Relaxed surfaces of Pb2As2O7 (C2)

Miller indices refer to the conventional cell with roughly a = 7.3 Å, b = 10.1 Å, c = 5.0 Å, beta = 100.2°. A slab's termination, or an adsorbate's site, needn't be the most stable one. Unless it was free, the lattice is the bulk crystal's, which may come from another functional.

A (001) slab (6 As, 21 O and 6 Pb atoms), relaxed in r2SCAN with the first 13 atoms held:
33
Lattice="6.2603 0 0 -1.906 5.9631 0 0 0 29.0278" pbc="T T F"
Pb 3.212 1.143 12.079
Pb 0.058 3.447 12.079
O 5.502 1.384 13.314
O -0.344 5.737 13.333
O 2.074 2.92 13.373
As 0.224 0.333 14.161
O 3.676 4.835 14.514
As 2.559 3.531 14.867
O 0.658 0.981 15.654
O 3.499 2.427 15.695
O 1.259 4.146 15.713
Pb 2.697 0.437 16.949
Pb -0.458 2.741 16.949
Pb 0.593 4.104 7.471
O 0.157 1.995 8.146
O 2.556 4.174 8.464
O -0.33 5.625 8.845
As 0.646 0.946 9.356
O 5.446 0.257 10.043
As 2.965 4.532 10.059
O 1.327 1.796 10.636
O 4.078 3.495 10.705
O 1.618 4.835 11.016
O -0.784 5.022 18.019
O 4.94 0.433 18.306
O 1.402 2.105 18.397
O 3.531 3.66 18.967
As 4.128 5.34 18.962
As 2.081 2.967 19.67
O 1.154 4.251 20.185
O -1.738 5.695 20.562
O 2.577 1.92 20.88
Pb 0.227 5.775 21.555

A (001) slab (12 As, 42 O and 12 Pb atoms), relaxed in r2SCAN with the first 26 atoms held:
66
Lattice="7.3836 0 0 0 10.1117 0 0 0 29.0278" pbc="T T F"
Pb 2.818 1.986 12.079
Pb 6.51 3.136 12.079
Pb 6.51 7.042 12.079
Pb 2.818 8.192 12.079
O 0.671 1.428 13.314
O 4.43 3.661 13.333
O 4.363 6.484 13.314
O 0.738 8.717 13.333
O 3.581 0.047 13.373
O 7.273 5.103 13.373
As 0.401 0.016 14.161
As 4.093 5.071 14.161
O 2.381 4.939 14.514
O 6.072 9.995 14.514
As 4.36 0.016 14.867
As 0.669 5.071 14.867
O 1.18 0.047 15.654
O 4.09 1.428 15.713
O 0.331 3.661 15.695
O 4.872 5.103 15.654
O 0.399 6.484 15.713
O 4.023 8.717 15.695
Pb 1.944 1.986 16.949
Pb 5.635 3.136 16.949
Pb 5.635 7.042 16.949
Pb 1.944 8.192 16.949
Pb 6.283 2.117 7.788
Pb 0.267 7.018 7.864
O 1.158 4.816 8.316
O 5.562 6.162 8.258
O 0.991 9.366 8.254
O 5.26 0.282 8.629
O 4.834 3.49 8.88
O 0.434 1.768 9.414
As 4.958 5.085 9.377
As 0.923 0.161 9.634
O 3.379 5.71 9.802
As 1.685 5.175 9.863
O 0.963 6.714 10.152
As 5.335 10.038 10.266
O 7.018 9.605 10.639
O 2.254 0.076 10.657
O 4.686 8.57 10.739
O 5.828 5.122 10.817
O 1.517 4.083 11.085
O 4.984 1.266 11.2
O 3.47 6.322 17.828
O 6.936 9.139 17.943
O 2.625 0.066 18.21
O 3.767 3.514 18.289
O 1.435 4.549 18.389
O 6.199 5.132 18.371
As 3.118 4.982 18.761
O 0.107 1.659 18.875
As 6.768 0.119 19.165
O 5.074 0.654 19.226
As 0.146 5.216 19.394
O 0.635 6.824 19.614
As 3.495 0.029 19.651
O 3.619 8.545 20.148
O 3.193 5.338 20.399
O 7.295 9.872 20.712
O 2.891 1.106 20.77
O 0.078 4.311 20.773
Pb 0.802 1.962 21.163
Pb 2.17 7.173 21.24

A (010) slab (6 As, 21 O and 6 Pb atoms), relaxed in r2SCAN with the first 11 atoms held:
33
Lattice="4.9471 0 0 1.3047 7.2675 0 0 0 28.438" pbc="T T F"
Pb 0.652 3.634 12.266
O 4.004 1.739 12.824
O 2.247 5.528 12.824
As 3.123 1.623 14.236
O 1.791 2.653 14.205
O 4.461 4.614 14.205
As 3.129 5.645 14.236
O 2.474 0 14.369
O 3.998 1.808 15.647
O 2.254 5.459 15.647
Pb 0.652 3.634 16.172
Pb 0 0 7.411
O 1.676 1.775 7.772
O 4.576 5.492 7.772
O 3.908 1.023 9.181
As 2.508 2.002 9.184
As 3.743 5.265 9.184
O 2.344 6.244 9.181
O 3.126 3.634 9.38
O 1.673 1.771 10.615
O 4.579 5.497 10.615
Pb 0 0 11.176
Pb 0 0 17.24
O 1.665 1.771 17.813
O 4.587 5.496 17.813
O 3.126 3.634 19.043
O 3.909 1.022 19.233
As 2.51 2.002 19.239
As 3.742 5.266 19.239
O 2.343 6.246 19.233
O 1.684 1.771 20.654
O 4.568 5.496 20.654
Pb 0 0 21.006

A (110) slab (4 As, 14 O and 4 Pb atoms), relaxed in r2SCAN with the first 9 atoms held:
22
Lattice="4.9471 0 0 0.6523 6.2262 0 0 0 24.8495" pbc="T T F"
As 2.476 5.266 10.764
Pb 4.947 2.493 11.247
O 3.808 4.64 11.583
O 0.949 0.077 11.738
O 3.352 1.84 13.111
O 1.139 3.495 13.175
Pb 4.947 5.665 13.527
As 2.471 2.919 14.03
O 3.346 4.173 14.702
O 2.41 1.477 7.243
Pb 0.976 3.28 7.686
O 4.566 5.355 7.729
As 3.405 0.609 8.256
O 4.611 1.694 8.806
O 2.46 0.335 9.738
O 1.693 4.035 9.922
O 1.882 1.722 15.173
O 4.659 0.294 16.003
As 0.862 1.415 16.598
Pb 3.911 4.977 17.047
O 5.24 2.879 17.105
O 1.859 0.565 17.626

A (021) slab (6 As, 21 O and 6 Pb atoms), relaxed in r2SCAN with the first 13 atoms held:
33
Lattice="7.3836 0 0 2.8177 7.0194 0 0 0 25.1073" pbc="T T F"
O 1.545 1.886 10.717
O 8.589 5.145 10.883
O 4.456 0.931 11.718
Pb 6.51 5.636 12.15
As 1.275 1.455 12.307
O 4.964 3.55 12.445
O 6.947 1.605 12.653
O 4.43 6.884 12.689
As 5.234 1.945 12.815
Pb 2.818 4.808 12.948
O 2.054 2.514 13.361
O 8.055 5.263 14.224
O 4.897 1.504 14.39
O 4.864 5.735 7.341
O 8.811 4.535 8.224
Pb 7.709 2.595 8.708
As 5.093 5.186 8.844
O 6.213 0.207 9.097
O 5.662 3.59 9.125
Pb 4.099 1.254 9.427
As 9.284 5.588 9.433
O 3.592 5.247 9.823
O 6.091 6.177 9.816
O 3.192 4.26 15.258
O 5.694 5.16 15.317
Pb 2.396 2.158 15.665
As 7.388 4.821 15.686
O 7.653 3.184 16.018
O 3.64 6.816 16.041
As 4.188 5.209 16.278
Pb 6.151 0.802 16.395
O 7.874 5.877 16.887
O 4.377 4.581 17.756
